Relaxed surfaces of Sc2Ni2Sn (Cmmm)

Miller indices refer to the conventional cell with roughly a = 4.0 Å, b = 13.2 Å, c = 3.3 Å. A slab's termination, or an adsorbate's site, needn't be the most stable one. Unless it was free, the lattice is the bulk crystal's, which may come from another functional.

A (010) slab (4 Ni, 4 Sc and 2 Sn atoms), relaxed in r2SCAN with the first 3 atoms held:
10
Lattice="3.3293 0 0 0 3.8916 0 0 0 26.3971" pbc="T T F"
Sn 1.665 0 12.262
Sc 0 1.946 14.136
Ni 1.665 0 14.876
Sc 0 0 7.514
Ni 1.665 1.946 8.182
Ni 1.665 0 9.636
Sc 0 1.946 10.369
Ni 1.665 1.946 16.334
Sc 0 0 17.103
Sn 1.665 1.946 18.977

A (010) slab (8 Ni, 8 Sc and 4 Sn atoms), relaxed in r2SCAN:
20
Lattice="3.3293 0 0 0 7.7832 0 0 0 28.2712" pbc="T T F"
Sn 1.665 5.837 7.528
Sc 0 0.073 9.296
Sc 0 3.819 9.296
Ni 1.665 5.837 10.107
Ni 1.665 1.946 10.166
Ni 1.665 3.909 11.504
Ni 1.665 7.765 11.504
Sc 0 1.946 12.28
Sc 0 5.837 12.263
Sn 1.665 0.002 14.136
Sn 1.665 3.89 14.136
Sc 0 1.946 15.991
Sc 0 5.837 16.008
Ni 1.665 3.909 16.767
Ni 1.665 7.765 16.767
Ni 1.665 1.946 18.105
Ni 1.665 5.837 18.165
Sc 0 0.073 18.975
Sc 0 3.819 18.975
Sn 1.665 5.837 20.743

A (111) slab (12 Ni, 12 Sc and 6 Sn atoms), relaxed in r2SCAN:
30
Lattice="5.1214 0 0 -1.4786 6.8042 0 0 0 28.3009" pbc="T T F"
Ni 4.118 3.853 7.622
Sc 1.593 4.575 7.734
Sn -1.024 6.429 7.694
Ni 0.441 2.125 8.315
Sc 3.044 1.36 8.372
Ni 1.864 3.283 9.926
Sc -0.708 4.021 10.039
Sn 1.831 5.858 10.491
Sc 0.751 0.927 10.69
Ni 3.319 1.624 10.973
Ni -0.236 2.828 12.392
Sc 2.335 3.556 12.6
Sn -0.222 5.413 12.83
Sc 3.808 0.421 13.301
Ni 1.242 1.175 13.337
Ni 2.615 2.337 14.963
Sc 0.049 3.091 15
Sn 2.6 4.904 15.471
Sc 0.044 6.76 15.701
Ni 4.093 0.684 15.909
Ni 0.538 1.888 17.328
Sc 3.106 2.585 17.611
Sn 0.547 4.458 17.809
Sc 3.086 6.295 18.262
Ni 1.993 0.229 18.375
Sc 0.813 2.152 19.929
Ni 3.416 1.387 19.986
Sn 3.402 3.887 20.607
Sc 0.785 5.741 20.567
Ni 3.381 6.463 20.679

A (041) slab (12 Ni, 12 Sc and 6 Sn atoms), relaxed in r2SCAN:
30
Lattice="3.8916 0 0 1.9458 9.4358 0 0 0 27.7219" pbc="T T F"
Ni 3.892 5.505 7.694
Sc 3.892 8.208 7.89
Sn 3.892 1.147 7.962
Sc 1.946 3.705 8.145
Ni 1.946 6.481 8.496
Ni 3.892 3.121 9.706
Sc 3.892 5.82 10.187
Sn 1.946 8.362 10.293
Sc 1.946 1.407 10.48
Ni 1.946 4.116 10.824
Ni 3.892 0.718 12.199
Sc 3.892 3.44 12.508
Sn 1.946 5.95 12.689
Sc 3.892 8.448 12.806
Ni 1.946 1.748 13.205
Ni 1.946 7.802 14.516
Sc 3.892 1.102 14.916
Sn 1.946 3.601 15.033
Sc 3.892 6.111 15.214
Ni 3.892 8.832 15.523
Ni 1.946 5.435 16.898
Sc 1.946 8.143 17.242
Sn 1.946 1.188 17.429
Sc 3.892 3.73 17.535
Ni 3.892 6.429 18.016
Ni 1.946 3.069 19.226
Sc 1.946 5.845 19.577
Sc 3.892 1.342 19.832
Sn 3.892 8.403 19.76
Ni 3.892 4.045 20.028

A (110) slab (8 Ni, 8 Sc and 4 Sn atoms), relaxed in r2SCAN:
20
Lattice="3.3293 0 0 0 6.963 0 0 0 28.7988" pbc="T T F"
Sc 0 5.039 7.677
Ni 1.665 3.016 8.085
Sn 1.665 0.489 8.542
Ni 1.665 4.949 9.552
Sc 0 2.813 10.096
Sc 0 6.283 11.151
Ni 1.665 4.131 11.794
Sn 1.665 1.613 12.504
Ni 1.665 6.068 13.261
Sc 0 3.979 13.861
Sc 0 0.371 14.938
Ni 1.665 5.245 15.538
Sn 1.665 2.737 16.294
Ni 1.665 0.219 17.005
Sc 0 5.03 17.648
Sc 0 1.537 18.703
Ni 1.665 6.364 19.246
Sn 1.665 3.861 20.257
Ni 1.665 1.334 20.714
Sc 0 6.274 21.121

A (130) slab (10 Ni, 10 Sc and 5 Sn atoms), relaxed in r2SCAN:
25
Lattice="3.3293 0 0 0 8.8754 0 0 0 29.0489" pbc="T T F"
Ni 1.665 1.627 7.537
Sc 0 3.548 8.505
Sn 1.665 6.271 8.535
Sc 0 0.054 8.887
Ni 1.665 1.933 9.852
Ni 1.665 4.34 10.37
Sc 0 6.204 11.337
Sn 1.665 8.867 11.567
Sc 0 2.706 11.813
Ni 1.665 4.583 12.788
Ni 1.665 6.944 13.321
Sc 0 8.821 14.298
Sn 1.665 2.642 14.524
Sc 0 5.34 14.751
Ni 1.665 7.216 15.728
Ni 1.665 0.702 16.261
Sc 0 2.579 17.236
Sn 1.665 5.294 17.482
Sc 0 7.956 17.712
Ni 1.665 0.945 18.679
Ni 1.665 3.352 19.197
Sc 0 5.231 20.162
Sc 0 1.737 20.544
Sn 1.665 7.89 20.514
Ni 1.665 3.658 21.512

A (131) slab (24 Ni, 24 Sc and 12 Sn atoms), relaxed in r2SCAN:
60
Lattice="5.1214 0 0 1.3715 15.375 0 0 0 28.1008" pbc="T T F"
Sn 1.748 14.055 7.613
Sc 2.885 0.437 8.397
Sc 3.56 8.138 8.537
Ni 4.638 10.567 8.503
Ni 0.297 1.002 8.748
Ni 3.897 2.847 8.7
Sc 1.359 3.598 8.794
Ni 1.001 8.838 8.846
Sc 2.187 11.279 8.809
Sn 3.864 5.263 9.518
Sn 4.714 12.963 9.475
Ni 1.951 1.755 10.428
Sc 1.35 6.817 10.528
Ni 2.447 9.336 10.619
Sc 2.216 14.56 10.662
Sc 4.986 10.046 10.901
Ni 4.782 15.193 10.883
Sc 4.517 2.28 11.02
Ni 3.956 7.445 10.984
Sn 1.913 3.987 11.796
Sn 2.424 11.613 11.913
Ni 5.543 8.134 12.708
Sc 4.979 13.261 12.673
Sc 4.473 5.563 12.825
Ni 4.743 0.36 12.881
Sc 2.213 1.068 13.058
Ni 1.917 6.26 13.086
Sc 2.992 8.738 13.183
Ni 2.443 13.867 13.246
Sn 5.544 10.406 13.997
Sn 4.806 2.667 14.104
Sc 2.237 4.334 14.918
Ni 4.157 14.58 14.855
Ni 3.311 6.812 15.014
Sc 3.015 12.004 15.043
Ni 5.607 12.712 15.22
Sc 0.755 7.509 15.276
Ni 4.807 4.938 15.393
Sc 1.621 15.186 15.428
Sn 2.804 1.459 16.188
Sn 3.315 9.085 16.304
Ni 1.272 5.627 17.117
Sc 5.833 10.792 17.081
Sc 5.364 3.026 17.2
Ni 1.818 13.254 17.217
Sc 4.384 13.887 17.439
Ni 2.781 3.737 17.481
Sc 3.878 6.255 17.573
Ni 3.278 11.317 17.672
Sn 0.514 0.109 18.626
Sn 1.364 7.809 18.583
Sc 3.041 1.793 19.292
Ni 4.227 4.234 19.255
Sc 3.869 9.474 19.306
Ni 1.331 10.225 19.401
Ni 4.931 12.07 19.352
Ni 0.591 2.505 19.598
Sc 1.669 4.934 19.564
Sc 2.344 12.635 19.704
Sn 4.852 14.392 20.487

A (061) slab (24 Ni, 24 Sc and 12 Sn atoms), relaxed in r2SCAN:
60
Lattice="7.7832 0 0 1.9458 12.019 0 0 0 26.0116" pbc="T T F"
Sn 3.886 10.524 7.639
Ni 1.941 2.901 8.023
Sc 3.777 0.954 8.145
Sc 7.869 0.992 8.214
Ni 5.835 2.668 8.166
Sc 5.717 5.411 8.75
Sc 2.047 5.465 8.789
Ni 7.767 3.699 8.961
Ni 3.889 3.563 9.091
Sn 3.89 7.927 9.109
Sn 7.747 7.666 9.347
Ni 5.828 0.268 9.586
Ni 3.888 12.009 9.768
Sc 1.747 10.219 9.857
Sc 5.972 10.273 9.952
Sc 1.833 2.655 10.537
Sc 5.973 2.698 10.616
Ni 3.887 0.976 10.778
Ni 7.775 0.71 10.929
Sn 7.778 5.235 11.091
Sn 3.88 5.026 11.24
Ni 3.879 9.466 11.298
Ni 7.779 9.18 11.538
Sc 5.654 7.517 11.761
Sc 2.073 7.551 11.831
Sc 4.048 11.936 12.415
Sc 7.657 11.886 12.362
Ni 1.954 10.27 12.534
Ni 5.833 9.991 12.739
Sn 3.887 2.462 12.934
Sn 7.788 2.209 13.078
Ni 7.788 6.699 13.272
Ni 3.883 6.42 13.477
Sc 1.789 4.754 13.597
Sc 5.963 4.804 13.65
Sc 3.765 9.139 14.18
Sc 7.966 9.173 14.251
Ni 5.841 7.51 14.473
Ni 1.958 7.224 14.714
Sn 1.957 11.664 14.772
Sn 5.843 11.455 14.921
Ni 3.899 3.961 15.083
Ni 7.788 3.695 15.233
Sc 5.701 1.973 15.396
Sc 2.059 2.016 15.475
Sc 7.648 6.417 16.059
Ni 1.949 4.681 16.244
Sc 4.091 6.471 16.154
Ni 5.846 4.403 16.426
Sn 5.873 9.024 16.665
Ni 7.786 1.108 16.921
Sn 1.947 8.763 16.903
Ni 3.908 0.972 17.051
Sc 3.79 11.225 17.223
Sc 7.903 11.279 17.261
Ni 5.84 2.004 17.846
Sc 3.806 3.679 17.798
Sc 7.898 3.717 17.866
Ni 1.951 1.77 17.989
Sn 1.951 6.166 18.372

A (151) slab (12 Ni, 12 Sc and 6 Sn atoms), relaxed in r2SCAN:
30
Lattice="5.1214 0 0 -2.2714 9.2031 0 0 0 25.1887" pbc="T T F"
Sc -0.046 1.282 7.663
Ni 2.513 1.998 8.091
Sn 3.006 7.389 8.051
Ni 0.989 3.712 8.179
Sc 3.683 4.417 8.64
Sc 0.481 8.86 9.241
Sn 1.077 5.818 9.719
Ni 0.253 0.082 9.88
Ni 3.953 2.067 9.926
Sc 1.371 2.661 10.378
Sc -1.439 7.039 11.195
Ni 1.147 7.695 11.571
Ni 1.916 0.396 11.651
Sn 3.948 3.948 11.73
Sc 4.502 0.86 12.291
Sc 1.412 5.376 12.898
Sn 1.966 2.288 13.459
Ni -1.123 5.841 13.538
Ni 2.496 7.744 13.618
Sc -0.039 8.4 13.994
Sc -0.578 3.575 14.81
Ni 1.961 4.169 15.262
Ni 0.54 6.154 15.309
Sn 4.837 0.419 15.47
Sc 3.162 6.579 15.948
Sc 2.231 1.819 16.549
Ni -0.197 2.525 17.01
Ni 3.402 4.239 17.098
Sn 0.637 8.051 17.137
Sc 0.839 4.954 17.525
